Relaxed surfaces of Hg3B2ClF11 (R-3)

Miller indices refer to the conventional cell with roughly a = 6.9 Å, c = 36.5 Å. A slab's termination, or an adsorbate's site, needn't be the most stable one. Unless it was free, the lattice is the bulk crystal's, which may come from another functional.

A (0001) slab (4 B, 2 Cl, 22 F and 6 Hg atoms), relaxed in r2SCAN+rVV10:
34
Lattice="6.9193 0 0 -3.4597 5.9923 0 0 0 28.1931" pbc="T T F"
F 0 0 7.267
B 0 0 8.601
F 0.5 1.233 9.127
F -2.642 4.942 9.127
F 2.141 5.809 9.127
F 2.331 0.352 11.068
F 5.449 1.843 11.068
F 2.599 3.798 11.068
Hg 0.998 2.007 11.29
Hg -2.22 4.124 11.29
Hg 1.222 5.853 11.29
Cl 0 3.995 12.427
F 0 0 12.72
F 3.902 0.752 13.603
F 2.16 2.238 13.603
F 4.317 3.003 13.603
B 3.46 1.997 14.023
B 0 0 14.17
F -0.442 1.246 14.59
F 2.602 4.987 14.59
F -2.16 5.752 14.59
F 3.46 1.997 15.473
Cl 0 3.995 15.767
Hg -1.222 2.137 16.903
Hg 2.22 3.866 16.903
Hg -0.998 5.982 16.903
F 4.93 0.155 17.125
F 1.129 1.646 17.125
F 4.321 4.192 17.125
F 2.959 0.764 19.066
F 4.778 2.181 19.066
F 2.642 3.048 19.066
B 3.46 1.997 19.592
F 3.46 1.997 20.926

A (01-12) slab (8 B, 4 Cl, 44 F and 12 Hg atoms), relaxed in r2SCAN+rVV10 with the first 26 atoms held:
68
Lattice="6.9193 0 0 0 12.426 0 0 0 24.389" pbc="T T F"
F 0 1.744 9.876
F 4.775 8.504 10.156
B 3.46 8.965 10.218
B 0 3.097 10.335
F 1.29 3.431 10.716
F 3.46 10.298 10.671
F 4.907 6.002 11.089
F 2.725 8.181 11.107
Hg 1.27 12.086 11.181
Hg 2.444 5.714 11.283
F 6.104 11.81 11.337
F 6.055 3.194 11.414
Cl 3.46 0.741 11.645
Cl 3.46 3.979 12.744
F 0.864 1.526 12.975
F 0.816 5.336 13.052
Hg 4.475 11.432 13.106
Hg 5.649 5.06 13.208
F 4.195 8.965 13.282
F 2.012 11.144 13.3
F 5.629 1.289 13.673
F 3.46 6.848 13.718
B 0 1.623 14.054
B 3.46 8.181 14.171
F 2.145 8.642 14.233
F 0 2.976 14.513
Cl 6.894 6.165 6.945
F 0.309 10.613 6.986
F 4.3 3.615 7.3
F 6.052 0.855 7.554
Hg 2.109 6.763 7.622
F 4.106 7.011 7.578
Hg 1.132 0.695 7.691
F 2.179 3.032 7.936
F 3.057 0.201 7.98
B 6.82 10.214 8.241
B 3.453 3.462 8.351
F 0.03 8.871 8.45
F 5.497 10.648 8.499
F 3.296 4.728 9.021
F 2.852 8.919 8.963
Hg 5.717 6.399 9.143
F 0.752 10.94 9.186
F 3.955 2.555 9.318
F 6.49 3.904 9.292
Hg 4.843 0.282 9.445
F 1.065 6.438 9.875
F 5.854 10.708 14.515
Hg 2.076 4.438 14.944
F 0.43 0.816 15.097
F 2.964 2.165 15.071
F 6.168 6.206 15.203
Hg 1.203 10.747 15.246
F 4.067 8.227 15.427
F 3.624 12.418 15.368
F 1.422 6.498 15.89
F 6.89 8.276 15.939
B 3.466 1.258 16.038
B 0.099 6.932 16.148
F 3.862 4.519 16.409
F 4.74 1.688 16.453
Hg 5.787 4.025 16.698
F 0.868 3.865 16.835
F 2.814 10.135 16.811
Hg 4.81 10.383 16.767
F 2.619 1.105 17.089
F 6.611 6.533 17.403
Cl 0.026 10.981 17.444

A (01-15) slab (12 B, 6 Cl, 66 F and 18 Hg atoms), relaxed in r2SCAN+rVV10 with the first 60 atoms held:
102
Lattice="6.9193 0 0 3.4597 15.4334 0 0 0 30.8481" pbc="T T F"
F 3.46 13.192 11.638
B 3.46 7.069 11.682
Hg 9.205 10.579 11.847
Cl 6.919 4.397 12.033
F 4.195 15.321 12.011
F 4.75 7.24 12.159
F 4.656 10.408 12.374
F 6.339 12.987 12.533
B 3.46 14.265 12.549
F 2.595 6.763 12.721
F 5.472 1.907 12.828
Hg 1.015 2.246 12.755
F 9.064 14.671 12.777
Hg 5.904 9.155 13.525
F 8.367 9.494 13.451
F 8.234 12.164 13.503
F 4.324 4.638 13.559
B 6.919 12.57 13.731
F 4.04 13.847 13.747
F 2.263 0.993 13.905
F 2.17 4.161 14.121
Cl 6.919 7.004 14.246
F 6.184 11.514 14.269
Hg 4.634 0.822 14.432
B 3.46 4.332 14.598
F 6.919 13.643 14.641
F 4.275 8.153 15.031
Hg 2.189 7.839 15.075
F 6.919 2.102 15.325
F 3.885 3.192 15.262
F 3.46 5.421 15.523
F 6.493 4.331 15.586
F 9.563 14.804 15.817
Hg 4.73 15.118 15.773
F 6.919 9.314 16.207
B 6.919 3.192 16.25
Hg 5.745 6.701 16.416
Cl 3.46 0.519 16.602
F 7.654 11.443 16.579
F 1.29 3.362 16.727
F 8.116 6.53 16.943
F 2.88 9.11 17.101
B 6.919 10.387 17.118
F 6.055 2.885 17.289
F 5.604 10.793 17.345
Hg 7.935 13.802 17.323
F 5.472 13.463 17.397
F 4.907 5.616 18.02
F 0.864 0.761 18.127
Hg 2.444 5.277 18.093
F 4.775 8.286 18.072
B 3.46 8.692 18.299
F 7.499 9.969 18.315
F 9.182 12.549 18.474
F 5.629 0.283 18.69
Cl 3.46 3.126 18.815
F 2.725 7.636 18.837
Hg 4.634 12.378 19.001
B 6.919 0.454 19.166
F 3.46 9.765 19.21
F 3.915 3.747 6.883
F 3.744 1.655 7.838
B 3.562 2.976 7.966
Hg 4.805 5.916 8.248
F 2.822 6.207 8.211
F 6.74 5.359 8.293
F 2.213 3.275 8.352
F 7.82 8.548 9.049
F 4.408 3.487 9.08
F 5.655 7.956 9.479
Hg 1.55 5.001 9.741
Cl 3.425 11.018 9.655
B 6.948 8.138 10
Hg 5.574 11.498 10.419
F 7.568 11.708 10.522
F 7.367 6.892 10.589
F 3.531 5.874 10.818
F 3.017 8.123 10.936
F 6.873 9.066 11.07
F 2.594 3.256 11.154
Hg 4.674 3.594 11.436
Hg 5.704 3.93 19.413
F 7.785 4.267 19.694
F 6.966 13.891 19.778
F 3.903 14.834 19.912
F 6.848 1.649 20.03
F 3.012 0.631 20.259
F 6.271 11.249 20.326
Hg 8.265 11.459 20.429
B 6.89 14.819 20.848
Hg 1.91 2.522 21.107
Cl 3.494 11.939 21.193
F 8.183 15.001 21.369
F 5.971 4.036 21.768
F 6.018 14.409 21.799
F 1.247 4.249 22.496
F 0.638 1.317 22.637
Hg 5.574 1.607 22.6
F 3.639 2.165 22.555
B 6.817 4.547 22.883
F 6.635 5.868 23.01
F 6.464 3.776 23.965

A (11-26) slab (16 B, 8 Cl, 88 F and 24 Hg atoms), relaxed in r2SCAN+rVV10 with the first 58 atoms held:
136
Lattice="11.9846 0 0 3.9949 13.65 0 0 0 25.8569" pbc="T T F"
F 8.135 5.571 10.726
F 3.995 0.418 10.764
F 13.982 7.403 10.858
Hg 10.043 12.214 10.851
F 3.004 2.466 10.965
Hg 13.835 12.134 10.988
F 11.62 5.378 11.055
Hg 6.084 12.085 11.071
F 5.239 2.244 11.343
F 4.215 5.25 11.271
B 5.992 8.161 11.304
B 11.985 1.477 11.387
F 10.741 0.884 11.531
B 3.995 1.65 11.488
B 13.982 8.616 11.571
F 3.775 11.527 11.604
Hg 1.906 4.693 11.804
F 8.355 11.4 11.82
F 0.991 0.661 11.909
Hg 6.14 4.644 11.887
Hg 9.932 4.564 12.024
F 5.992 9.374 12.017
F 11.985 2.709 12.111
F 11.84 11.207 12.148
F 5.903 7.101 12.205
Cl 7.99 3.038 12.304
F 12.799 8.716 12.303
F 3.091 8.638 12.436
F 3.742 1.374 12.822
F 6.245 0 13.034
F 10.891 6.386 13.421
F 13.168 6.308 13.554
Cl 5.992 11.986 13.553
F 2.142 3.817 13.708
F 8.079 7.923 13.651
F 13.982 12.315 13.746
F 7.99 5.65 13.84
Hg 4.05 10.46 13.833
F 8.996 0.713 13.948
F 5.627 3.624 14.037
Hg 7.842 10.38 13.97
Hg 12.076 10.331 14.053
F 11.231 0.49 14.326
F 10.207 3.497 14.253
B 11.985 6.408 14.286
B 9.987 13.374 14.369
F 8.743 12.78 14.514
B 13.982 13.547 14.47
B 7.99 6.863 14.553
F 9.767 9.774 14.586
Hg 7.898 2.939 14.786
F 14.347 9.646 14.802
Hg 12.132 2.89 14.869
F 10.978 12.558 14.891
Hg 3.939 2.81 15.006
F 11.985 7.621 14.999
F 5.992 0.956 15.093
F 5.847 9.453 15.131
Cl 2.135 1.3 6.718
F 6.19 3.456 7.133
F 8.981 2.437 7.287
F 12.099 12.141 7.321
F 12.284 9.855 7.487
F 7.844 11.381 7.608
F 11.049 3.267 7.777
Hg 12.146 0.833 7.873
F 9.215 4.654 7.886
F 7.885 9.102 7.975
B 9.707 3.375 8.141
F 14.021 7.576 8.143
Hg 3.794 0.198 8.205
Hg 8.041 0.595 8.243
F 5.83 6.841 8.181
B 12.526 11.023 8.151
B 5.82 3.193 8.415
F 4.563 2.559 8.456
F 13.859 11.225 8.473
F 10.335 0.218 8.552
B 7.891 10.358 8.579
F 9.805 13.364 8.621
Hg 12.147 7.331 8.774
Hg 7.908 6.689 8.86
F 6.773 2.342 9.05
Hg 3.949 6.289 9.075
F 10.163 7.209 9.058
F 5.776 4.361 9.204
F 5.828 13.105 9.194
Cl 2.021 4.796 9.288
F 9.054 10.511 9.343
F 11.774 11.078 9.348
F 6.751 10.498 9.406
F 9.511 3.003 9.458
F 12.256 1.807 10.055
F 4.924 8.132 10.402
F 7.217 8.114 10.621
F 14.037 9.673 10.651
Cl 8.032 0.115 10.763
Cl 1.955 1.259 15.094
F 11.929 5.351 15.206
F 6.765 6.911 15.236
F 9.058 6.892 15.455
F 13.711 13.217 15.802
F 4.471 12.021 16.399
F 2.208 3.946 16.509
F 4.928 4.513 16.513
F 7.231 4.526 16.451
Cl 11.961 10.228 16.569
F 8.154 1.919 16.663
F 8.206 10.663 16.653
F 3.819 7.815 16.799
Hg 10.033 8.735 16.781
F 7.209 12.682 16.807
Hg 6.074 8.335 16.997
Hg 13.82 7.693 17.083
F 4.177 1.66 17.236
F 11.637 1.156 17.305
B 6.091 4.666 17.278
F 12.107 3.799 17.384
B 8.162 11.831 17.442
F 9.419 12.465 17.401
Hg 1.946 0.779 17.614
Hg 6.194 1.176 17.652
B 1.456 4.001 17.705
F 11.946 7.448 17.713
F 8.152 8.183 17.676
B 4.275 11.649 17.715
F 6.097 5.922 17.882
Hg 9.826 0.541 17.984
F 4.767 10.37 17.971
F 14.918 11.757 18.08
F 6.138 3.643 18.249
F 1.698 5.17 18.37
F 1.883 2.883 18.535
F 5.001 12.587 18.57
F 7.792 11.568 18.724
Cl 7.853 0.074 19.139

A (10-11) slab (8 B, 4 Cl, 44 F and 12 Hg atoms), relaxed in r2SCAN+rVV10 with the first 28 atoms held:
68
Lattice="6.9193 0 0 -3.4597 11.9347 0 0 0 25.8325" pbc="T T F"
F 4.195 0.862 10.732
B 3.46 6.233 10.93
F 5.723 3.023 11.105
F 4.75 6.708 11.106
F 3.46 4.824 11.169
Hg 1.174 3.317 11.575
F 2.145 1.03 11.723
F 2.595 6.831 11.834
B 3.46 0.594 11.887
F 0 11.142 12.123
F -2.644 9.494 12.256
Hg 2.189 9.326 12.524
Cl 0 8.154 12.63
F 2.88 11.695 12.855
F 4.04 1.243 12.978
Cl 0 4.783 13.202
Hg 4.73 3.611 13.308
F 2.644 3.443 13.577
F 0 1.796 13.71
B 0 0.409 13.945
F 4.324 6.106 13.999
F -2.145 11.908 14.11
Hg -1.174 9.621 14.258
F 2.17 6.23 14.726
F 3.46 8.113 14.663
F 1.197 9.914 14.728
B 3.46 6.704 14.902
F 6.184 0.141 15.1
F -0.287 11.529 6.827
Cl 3.718 2.94 7.058
F 0.544 9.485 7.531
Hg 1.487 2.609 7.568
F -0.433 2.258 7.934
F 0.955 5.152 7.936
B 0.278 10.898 7.895
F 1.487 11.424 8.28
Hg 2.277 8.569 8.635
F -1.204 5.285 8.685
F 0.198 7.12 8.841
B 0.107 5.692 8.91
F 4.35 8.844 8.908
F -0.646 10.864 8.969
Hg 4.603 2.915 9.347
F 3.023 6.459 9.607
F 2.224 2.836 9.802
F 0.516 5.305 10.188
F 1.232 9.411 10.367
Hg -1.062 9.033 10.473
Hg 1.062 3.905 15.36
F 5.687 3.527 15.466
F -0.516 7.633 15.645
F -2.224 10.101 16.031
F 3.897 6.479 16.225
Hg 2.317 10.023 16.485
F 0.646 2.074 16.864
F 2.57 4.094 16.925
B -0.107 7.246 16.923
F -0.198 5.818 16.991
F 1.204 7.652 17.148
Hg 4.643 4.368 17.197
F 5.432 1.513 17.552
B -0.278 2.04 17.938
F -0.955 7.786 17.896
F 0.433 10.68 17.898
F -0.544 3.452 18.302
Hg -1.487 10.329 18.264
Cl 3.201 9.998 18.774
F 0.287 1.408 19.005

A (2-1-13) slab (16 B, 8 Cl, 88 F and 24 Hg atoms), relaxed in r2SCAN+rVV10 with the first 72 atoms held:
136
Lattice="11.9846 0 0 -1.9974 12.2644 0 0 0 29.5881" pbc="T T F"
B 9.987 4.764 11.447
F 8.135 7.866 11.385
B 5.992 4.572 11.503
F 7.845 1.47 11.565
F 8.079 11.609 11.67
F 9.987 3.393 11.85
F -0.365 7.974 11.75
Cl 1.997 3.028 11.957
F 4.748 4.272 12.035
F 4.215 8.045 11.991
F 6.983 4.395 12.456
F 9.734 5.549 12.561
F -1.094 10.39 12.633
F 1.997 0.121 12.812
Hg 1.906 8.052 12.762
F 1.183 10.434 12.781
Hg 6.14 8.079 12.854
Hg 9.932 8.124 13.007
B 7.99 11.542 13.06
B 0 11.035 13.209
Hg 0.056 2.189 13.262
Hg 3.848 2.234 13.415
Hg 8.081 2.261 13.507
F 7.99 10.192 13.457
F 6.806 12.143 13.488
F 9.084 12.187 13.636
F 0.253 4.764 13.708
F 3.004 5.917 13.813
F 5.239 6.041 14.234
F 5.772 2.268 14.278
Cl 7.99 7.285 14.312
F 0 6.919 14.419
F 10.352 2.339 14.519
F -0.089 10.968 14.599
F 2.142 8.842 14.704
B 0 5.548 14.822
B 3.995 5.74 14.766
F 1.853 2.446 14.884
F 4.084 0.32 14.989
F 5.627 8.95 15.069
F 3.995 4.369 15.169
Cl 7.99 4.004 15.276
F 10.207 9.021 15.31
F 10.741 5.248 15.355
F 0.991 5.371 15.775
F 3.742 6.525 15.88
F 4.898 11.366 15.952
F 7.99 1.097 16.131
Hg 7.898 9.028 16.081
F 7.176 11.409 16.1
Hg 0.147 9.055 16.174
Hg 3.939 9.1 16.326
B 3.995 0.253 16.379
B 5.992 12.011 16.528
Hg 6.048 3.165 16.581
Hg 9.84 3.21 16.734
F 2.811 0.855 16.807
Hg 2.089 3.237 16.826
F 1.997 11.167 16.776
F 5.089 0.899 16.955
F 6.245 5.739 17.027
F 8.996 6.893 17.132
F -0.22 3.244 17.597
F -0.754 7.017 17.553
Cl 1.997 8.261 17.631
F 5.992 7.895 17.738
F 4.36 3.315 17.838
F 5.903 11.944 17.918
F 8.135 9.818 18.023
B 5.992 6.524 18.141
B 9.987 6.716 18.085
F 7.845 3.422 18.203
F 0.424 3.3 7.007
F -0.096 5.242 8.094
B 0.13 3.82 8.219
F 2.445 8.404 8.443
Cl 7.991 1.804 8.471
F 5.831 6.838 8.607
F 1.936 0.158 8.692
F 2.226 10.69 8.724
F 10.947 3.242 8.766
F 9.838 7.374 8.892
F 1.195 3.654 9.134
F 0.461 9.257 9.158
B 1.865 9.481 9.201
Hg 7.792 7.111 9.348
F 4.922 9.408 9.387
F 7.192 9.614 9.396
Hg -0.131 7.006 9.608
F 5.873 11.463 9.689
Hg 4.072 7.222 9.792
Hg 6.171 1.293 9.902
B 6.016 10.103 9.953
Hg 9.761 1.398 10.08
Hg 1.974 1.407 10.181
F 6.225 3.837 10.347
F 9.034 4.961 10.456
F 2.294 9.304 10.54
Cl 2.046 6.271 10.85
F 11.611 1.387 11.033
F -0.713 5.045 10.957
F 4.523 1.227 11.093
F 5.984 5.968 11.146
F 5.995 9.918 11.347
F 9.985 1.371 18.241
F 9.995 5.32 18.442
F -0.528 10.062 18.495
F 4.708 6.244 18.631
F 4.368 9.901 18.555
Cl 1.949 5.018 18.738
F 1.701 1.985 19.048
F 6.946 6.328 19.132
F 9.755 7.451 19.241
Hg 2.021 9.882 19.407
Hg 6.218 9.89 19.508
B 9.963 1.186 19.635
Hg 9.809 9.996 19.686
Hg -0.077 4.066 19.796
F 8.11 12.09 19.899
Hg 4.126 4.282 19.981
F 8.788 1.675 20.192
F 11.058 1.88 20.201
Hg 8.187 4.178 20.24
B 2.13 1.807 20.388
F 3.533 2.031 20.43
F 2.8 7.635 20.454
F 6.141 3.914 20.696
F 5.032 8.046 20.822
F 1.769 0.599 20.864
F 2.059 11.13 20.896
F 10.148 4.451 20.981
F 1.55 2.885 21.145
Cl 7.989 9.484 21.117
B 3.865 7.469 21.369
F 4.091 6.046 21.494
F 3.571 7.989 22.582

A (01-15) slab (12 B, 6 Cl, 66 F and 18 Hg atoms), relaxed in r2SCAN+rVV10:
102
Lattice="6.9193 0 0 3.4597 15.4334 0 0 0 27.2228" pbc="T T F"
F 2.933 4.558 6.616
F 2.638 6.764 7.221
F 4.215 12.906 7.23
F 6.73 7.391 7.436
B 2.88 5.443 7.649
F 4.029 2.413 7.809
Cl 6.585 14.946 7.822
F 8.935 13.082 7.856
Hg 2.027 2.286 7.962
F 6.965 2.101 8.075
B 3.319 13.248 8.187
Hg 5.01 7.964 8.287
F 4.074 5.48 8.413
F 1.821 5.073 8.536
F 3.537 14.699 8.502
Hg 5.215 0.697 8.827
F 6.985 9.588 9.045
F 6.368 11.788 8.993
Hg 8.148 7.349 9.35
F 3.636 12.608 9.42
Cl 3.268 8.761 9.595
B 6.916 10.803 9.799
Hg 5.853 14.101 9.9
F 6.236 6.493 9.996
F 3.234 1.457 10.245
F 8.183 11.153 10.226
F 8.229 14.358 10.446
F 4.134 3.543 10.467
F 6.201 1.527 10.833
F 6.074 10.566 10.897
B 3.35 2.575 11.095
Hg 4.429 5.94 11.092
F 2.283 5.955 11.191
F 2.056 3.115 11.272
F 1.162 0.55 11.661
F 7.733 8.444 11.659
Hg 9.417 13.078 11.651
F 5.094 13.378 11.675
B 6.826 0.999 12.001
F 5.553 7.949 12.231
Cl 3.456 10.854 12.185
F 3.918 2.173 12.292
F 5.867 4.718 12.269
F 9.51 15.386 12.522
B 6.853 8.15 12.694
Hg 1.199 4.753 12.79
F 6.891 2.042 12.96
F 7.787 11.863 13.095
Hg 5.641 11.638 13.158
F 7.306 7.036 13.406
F 3.547 6.013 13.623
F 6.832 9.265 13.6
F 3.073 8.243 13.817
F 2.592 3.415 14.128
Hg 4.738 3.641 14.065
F 3.488 13.237 14.263
Hg 9.18 10.526 14.433
B 3.526 7.129 14.529
F 4.329 15.326 14.701
F 6.461 13.106 14.931
Cl 6.923 4.424 15.037
F 4.826 7.329 14.992
F 4.512 10.56 14.954
B 3.553 14.28 15.222
F 5.284 1.9 15.547
Hg 0.962 2.2 15.572
F 2.646 6.835 15.564
F 9.217 14.729 15.562
F 8.096 9.324 16.032
F 8.323 12.164 15.951
Hg 5.95 9.339 16.131
B 7.029 12.704 16.127
F 4.305 4.713 16.326
F 4.178 13.751 16.389
F 2.15 0.921 16.777
F 6.245 11.736 16.756
F 2.196 4.126 16.996
F 7.145 13.822 16.978
F 4.143 8.786 17.227
Hg 4.526 1.178 17.323
B 3.463 4.476 17.424
Cl 7.11 6.518 17.628
F 6.743 2.67 17.803
Hg 2.231 7.929 17.873
F 4.011 3.491 18.23
F 3.394 5.691 18.178
Hg 5.164 14.582 18.396
F 6.842 0.58 18.721
F 8.558 10.205 18.687
F 6.305 9.799 18.809
Hg 5.369 7.314 18.935
B 7.06 2.031 19.036
F 3.414 13.177 19.148
Hg 8.352 12.993 19.261
Cl 3.794 0.333 19.401
F 1.444 2.196 19.367
F 6.35 12.866 19.413
B 7.499 9.835 19.573
F 3.649 7.888 19.787
F 6.164 2.372 19.992
F 7.741 8.515 20.002
F 7.446 10.721 20.606

A (01-12) slab (12 B, 6 Cl, 66 F and 18 Hg atoms), relaxed in r2SCAN+rVV10 with the first 42 atoms held:
102
Lattice="6.9193 0 0 0 12.426 0 0 0 30.0632" pbc="T T F"
Hg 2.444 5.714 11.283
F 6.104 11.81 11.337
F 6.055 3.194 11.414
Cl 3.46 0.741 11.645
Cl 3.46 3.979 12.744
F 0.864 1.526 12.975
F 0.816 5.336 13.052
Hg 4.475 11.432 13.106
Hg 5.649 5.06 13.208
F 4.195 8.965 13.282
F 2.012 11.144 13.3
F 5.629 1.289 13.673
F 3.46 6.848 13.718
B 0 1.623 14.054
B 3.46 8.181 14.171
F 2.145 8.642 14.233
F 0 2.976 14.513
F 6.339 6.987 14.625
F 5.723 10.69 14.637
Hg 2.286 4.495 14.873
F 3.034 1.986 14.973
F 0.426 0.808 15.09
Hg 1.174 10.724 15.19
F 4.656 4.53 15.426
F 4.04 8.233 15.438
F 3.46 12.243 15.55
F 1.315 6.578 15.83
B 0 7.039 15.892
B 3.46 1.171 16.01
F 0 8.371 16.345
F 4.75 1.504 16.39
F 1.448 4.076 16.764
F 6.184 6.255 16.782
Hg 4.73 10.159 16.855
Hg 5.904 3.788 16.957
F 2.644 9.884 17.011
F 2.595 1.267 17.089
Cl 0 11.241 17.319
Cl 0 2.053 18.418
F 4.324 12.026 18.649
F 4.275 3.409 18.726
Hg 1.015 9.505 18.781
Cl 6.805 6.229 6.985
F 0.282 10.587 7.06
F 4.351 3.641 7.33
F 6.131 0.928 7.591
Hg 1.2 0.704 7.746
Hg 2.025 6.82 7.667
F 4.016 7.109 7.652
F 2.216 3.068 7.928
F 3.124 0.212 8.006
B 6.774 10.249 8.325
B 3.48 3.5 8.361
F 5.446 10.704 8.542
F 6.866 8.908 8.588
F 3.31 4.772 9.018
F 2.656 8.948 9.077
Hg 5.657 6.433 9.183
F 0.692 11.003 9.249
F 6.558 3.816 9.278
F 3.96 2.601 9.351
Hg 4.913 0.365 9.465
F 1.014 6.408 9.891
F 0.109 1.669 10.013
F 4.608 8.557 10.218
B 3.288 8.983 10.311
B 0.048 3.094 10.371
F 1.33 3.436 10.774
F 3.271 10.328 10.8
F 4.86 6.006 11.115
F 2.585 8.174 11.227
Hg 1.285 12.089 11.33
Hg 2.175 3.131 18.733
F 0.875 7.045 18.836
F 5.519 9.214 18.949
F 0.189 4.892 19.264
F 2.13 11.784 19.29
B 3.411 12.125 19.692
B 0.172 6.236 19.752
F 5.771 6.663 19.845
F 3.35 1.124 20.05
F 2.446 8.811 20.172
Hg 5.466 2.428 20.599
F 6.419 0.192 20.712
F 2.768 4.217 20.815
F 3.821 11.404 20.786
Hg 4.722 8.786 20.88
F 0.804 6.271 20.987
F 0.15 10.448 21.046
F 4.933 4.516 21.521
F 3.513 6.312 21.475
B 3.605 4.971 21.738
B 6.899 11.72 21.702
F 0.336 2.582 22.057
F 1.243 12.152 22.135
Hg 2.259 2.09 22.317
F 6.363 8.111 22.411
Hg 1.435 8.4 22.397
F 4.248 1.865 22.472
F 6.028 11.578 22.733
F 3.178 4.633 23.003
Cl 3.574 8.99 23.078

A (01-15) slab (20 B, 10 Cl, 110 F and 30 Hg atoms), relaxed in r2SCAN+rVV10 with the first 68 atoms held:
170
Lattice="6.9193 0 0 3.4597 15.4334 0 0 0 36.3598" pbc="T T F"
F 6.919 9.299 13.71
F 3.034 8.209 13.773
F 2.644 3.248 14.004
Hg 4.73 3.562 13.96
B 3.46 7.069 14.438
F 3.46 13.192 14.394
Hg 9.205 10.579 14.603
Cl 6.919 4.397 14.789
F 4.195 15.321 14.766
F 4.75 7.24 14.914
F 4.656 10.408 15.13
F 6.339 12.987 15.288
B 3.46 14.265 15.305
Hg 1.015 2.246 15.511
F 2.595 6.763 15.477
F 9.064 14.671 15.532
F 5.472 1.907 15.584
F 8.367 9.494 16.207
F 4.324 4.638 16.315
Hg 5.904 9.155 16.281
F 8.234 12.164 16.259
B 6.919 12.57 16.486
F 4.04 13.847 16.503
F 2.263 0.993 16.661
F 2.17 4.161 16.877
Cl 6.919 7.004 17.002
F 6.184 11.514 17.025
Hg 4.634 0.822 17.188
B 3.46 4.332 17.354
F 6.919 13.643 17.397
Hg 2.189 7.839 17.831
F 4.275 8.153 17.787
F 3.885 3.192 18.018
F 6.919 2.102 18.081
F 6.493 4.331 18.342
F 3.46 5.421 18.278
Hg 4.73 15.118 18.529
F 9.563 14.804 18.573
B 6.919 3.192 19.006
F 6.919 9.314 18.963
Hg 5.745 6.701 19.172
F 7.654 11.443 19.335
Cl 3.46 0.519 19.358
F 1.29 3.362 19.483
F 8.116 6.53 19.699
F 2.88 9.11 19.857
B 6.919 10.387 19.873
F 6.055 2.885 20.045
F 5.604 10.793 20.101
Hg 7.935 13.802 20.079
F 5.472 13.463 20.153
Hg 2.444 5.277 20.849
F 4.907 5.616 20.775
F 4.775 8.286 20.827
F 0.864 0.761 20.883
B 3.46 8.692 21.055
F 7.499 9.969 21.071
F 9.182 12.549 21.23
F 5.629 0.283 21.445
Cl 3.46 3.126 21.571
F 2.725 7.636 21.593
Hg 4.634 12.378 21.756
B 6.919 0.454 21.922
F 3.46 9.765 21.965
Hg 5.649 3.961 22.4
F 7.735 4.275 22.356
F 6.919 13.658 22.65
F 3.885 14.748 22.587
F 2.95 4.614 6.644
F 2.602 6.829 7.208
F 4.245 12.783 7.34
F 6.714 7.532 7.422
F 4.048 2.318 7.622
B 2.85 5.515 7.661
Hg 2.052 2.22 7.804
F 6.993 1.998 7.946
F 8.963 12.994 7.939
Cl 6.58 14.854 7.884
Hg 4.99 8.073 8.288
B 3.345 13.153 8.282
F 4.038 5.589 8.442
F 1.784 5.143 8.525
F 3.567 14.611 8.568
Hg 5.225 0.611 8.743
F 6.427 11.862 9.128
F 6.932 9.643 9.179
Hg 8.144 7.45 9.335
F 3.645 12.538 9.531
Cl 3.262 8.853 9.624
B 6.913 10.853 9.943
F 6.229 6.619 9.984
Hg 5.843 14.13 10.036
F 3.245 1.505 10.089
F 4.166 3.585 10.314
F 8.196 11.137 10.382
F 8.216 14.327 10.487
F 6.291 1.453 10.708
B 3.401 2.614 10.945
F 6.051 10.663 11.031
F 2.27 6.012 11.105
Hg 4.426 6.023 11.065
F 2.112 3.152 11.175
F 1.258 0.568 11.629
F 7.764 8.523 11.714
Hg 9.406 13.06 11.726
F 5.04 13.385 11.8
B 6.894 0.996 11.914
F 4.003 2.173 12.113
F 5.841 4.737 12.143
F 5.584 8.061 12.293
Cl 3.467 10.859 12.436
F 9.594 15.39 12.467
Hg 1.199 4.777 12.631
F 6.917 2.071 12.83
B 6.892 8.219 12.753
F 7.791 12.042 13.242
Hg 5.678 11.686 13.341
F 7.317 7.057 13.409
F 3.469 5.956 13.512
F 6.91 1.567 22.847
F 3.062 0.466 22.951
Hg 8.161 11.27 23.019
F 6.047 10.915 23.118
F 3.462 5.453 23.53
B 6.947 14.738 23.607
Hg 2.261 2.746 23.729
F 4.245 7.567 23.893
Cl 3.453 12.098 23.924
F 8.255 14.896 24.067
F 4.538 2.786 24.217
F 6.376 5.35 24.247
B 3.485 6.528 24.446
F 8.799 9.572 24.559
Hg 4.433 9.896 24.634
F 6.075 14.434 24.645
F 2.202 6.955 24.731
F 1.348 4.371 25.185
F 1.19 1.511 25.254
Hg 5.953 1.501 25.294
F 7.787 12.294 25.329
B 6.978 4.909 25.415
F 4.088 6.07 25.652
F 5.623 8.63 25.873
F 6.213 3.939 26.046
F 5.642 11.819 25.978
F 7.134 6.019 26.271
Hg 7.996 8.826 26.324
F 4.15 0.904 26.376
B 6.926 12.104 26.417
Cl 3.657 14.103 26.736
F 3.275 10.419 26.829
Hg 2.235 0.073 27.024
F 7.412 11.095 27.232
F 6.907 13.314 27.181
Hg 5.154 6.912 27.617
F 1.675 2.38 27.835
F 3.352 8.346 27.792
F 6.341 1.935 27.918
B 3.574 9.803 28.078
Hg 8.849 14.884 28.072
F 3.386 5.525 28.414
F 4.876 9.962 28.421
Cl 7.258 8.102 28.476
Hg 1.408 5.303 28.556
B 0.609 2.008 28.699
F 6.331 5.205 28.738
F 7.125 15.424 28.938
F 2.674 10.174 29.02
F 0.857 0.695 29.151
F 7.429 2.91 29.716
